Relaxed surfaces of Sc3C4 (P4/mnc)

Miller indices refer to the conventional cell with roughly a = 7.5 Å, c = 15.1 Å. A slab's termination, or an adsorbate's site, needn't be the most stable one. Unless it was free, the lattice is the bulk crystal's, which may come from another functional.

A (110) slab (80 C and 60 Sc atoms), relaxed in r2SCAN with the first 42 atoms held:
140
Lattice="10.6099 0 0 0 15.0341 0 0 0 25.57" pbc="T T F"
Sc 4.219 0 11.737
Sc 9.617 2.156 11.678
Sc 6.298 5.361 11.678
Sc 1.086 7.517 11.737
Sc 6.298 9.673 11.678
Sc 9.617 12.878 11.678
C 9.564 0 11.797
C 4.193 2.523 11.769
C 1.112 4.994 11.769
C 6.351 7.517 11.797
C 1.112 10.04 11.769
C 4.193 12.511 11.769
C 1.063 3.759 12.276
C 4.242 3.759 12.276
C 1.063 11.276 12.276
C 4.242 11.276 12.276
Sc 1.086 0 12.815
C 6.351 0 12.755
C 1.112 2.523 12.782
C 4.193 4.994 12.782
Sc 4.219 7.517 12.815
C 9.564 7.517 12.755
C 4.193 10.04 12.782
C 1.112 12.511 12.782
Sc 6.298 2.156 12.874
Sc 9.617 5.361 12.874
Sc 9.617 9.673 12.874
Sc 6.298 12.878 12.874
Sc 8.497 0 13.842
C 8.464 2.523 13.816
C 7.451 4.994 13.816
Sc 7.418 7.517 13.842
C 7.451 10.04 13.816
C 8.464 12.511 13.816
C 3.132 0 13.883
Sc 3.25 2.156 13.935
C 7.957 3.759 13.866
Sc 2.054 5.361 13.935
C 2.173 7.517 13.883
Sc 2.054 9.673 13.935
C 7.957 11.276 13.866
Sc 3.25 12.878 13.935
C 1.301 0 7.633
Sc 1.106 2.068 7.617
Sc 4.199 5.449 7.617
C 4.004 7.517 7.633
Sc 4.199 9.586 7.617
Sc 1.106 12.966 7.617
Sc 8.545 2.041 8.63
C 3.133 2.507 8.559
C 2.652 3.759 8.588
C 2.172 5.01 8.559
Sc 7.37 5.476 8.63
Sc 7.37 9.558 8.63
C 2.172 10.024 8.559
C 2.652 11.276 8.588
C 3.133 12.527 8.559
Sc 8.545 12.994 8.63
Sc 3.18 0 8.677
Sc 2.125 7.517 8.677
C 8.544 0 8.827
C 7.371 7.517 8.827
C 5.362 0.635 9.47
C 10.587 2.374 9.515
C 5.327 5.143 9.515
C 10.553 6.882 9.47
C 10.553 8.152 9.47
C 5.327 9.891 9.515
C 10.587 12.66 9.515
C 5.362 14.399 9.47
Sc 0.023 0 9.634
Sc 5.282 7.517 9.634
Sc 5.183 2.834 9.703
Sc 0.121 4.683 9.703
Sc 0.121 10.351 9.703
Sc 5.183 12.2 9.703
C 7.957 3.759 10.631
C 7.957 11.276 10.631
C 2.205 0 10.712
Sc 7.432 0 10.708
Sc 2.056 2.154 10.654
C 7.429 2.535 10.655
C 8.486 4.982 10.655
Sc 3.249 5.363 10.654
C 3.099 7.517 10.712
Sc 8.483 7.517 10.708
Sc 3.249 9.671 10.654
C 8.486 10.052 10.655
C 7.429 12.499 10.655
Sc 2.056 12.88 10.654
Sc 5.327 0 14.901
C 5.298 2.341 14.879
C 0.007 5.176 14.879
Sc 10.588 7.517 14.901
C 0.007 9.858 14.879
C 5.298 12.693 14.879
C 0.017 0.645 15.014
Sc 10.601 2.845 15.011
Sc 5.314 4.672 15.011
C 5.288 6.872 15.014
C 5.288 8.162 15.014
Sc 5.314 10.362 15.011
Sc 10.601 12.19 15.011
C 0.017 14.389 15.014
Sc 2.269 0 15.901
Sc 3.036 7.517 15.901
Sc 7.364 2.28 16.038
C 2.205 2.498 15.992
C 2.652 3.759 15.974
C 3.1 5.019 15.992
Sc 8.551 5.237 16.038
Sc 8.551 9.797 16.038
C 3.1 10.015 15.992
C 2.652 11.276 15.974
C 2.205 12.536 15.992
Sc 7.364 12.754 16.038
C 7.536 0 16.118
C 8.379 7.517 16.118
Sc 9.434 0 16.893
Sc 4.32 2.206 16.911
Sc 0.985 5.311 16.911
Sc 6.481 7.517 16.893
Sc 0.985 9.723 16.911
Sc 4.32 12.828 16.911
C 4.232 0 16.964
C 9.416 2.947 16.953
C 6.498 4.57 16.953
C 1.073 7.517 16.964
C 6.498 10.464 16.953
C 9.416 12.087 16.953
C 6.316 3.505 17.731
C 9.599 4.012 17.731
C 9.599 11.022 17.731
C 6.316 11.529 17.731
Sc 6.159 0 17.994
Sc 9.756 7.517 17.994
C 6.218 2.256 18.141
C 9.697 5.261 18.141
C 9.697 9.773 18.141
C 6.218 12.778 18.141
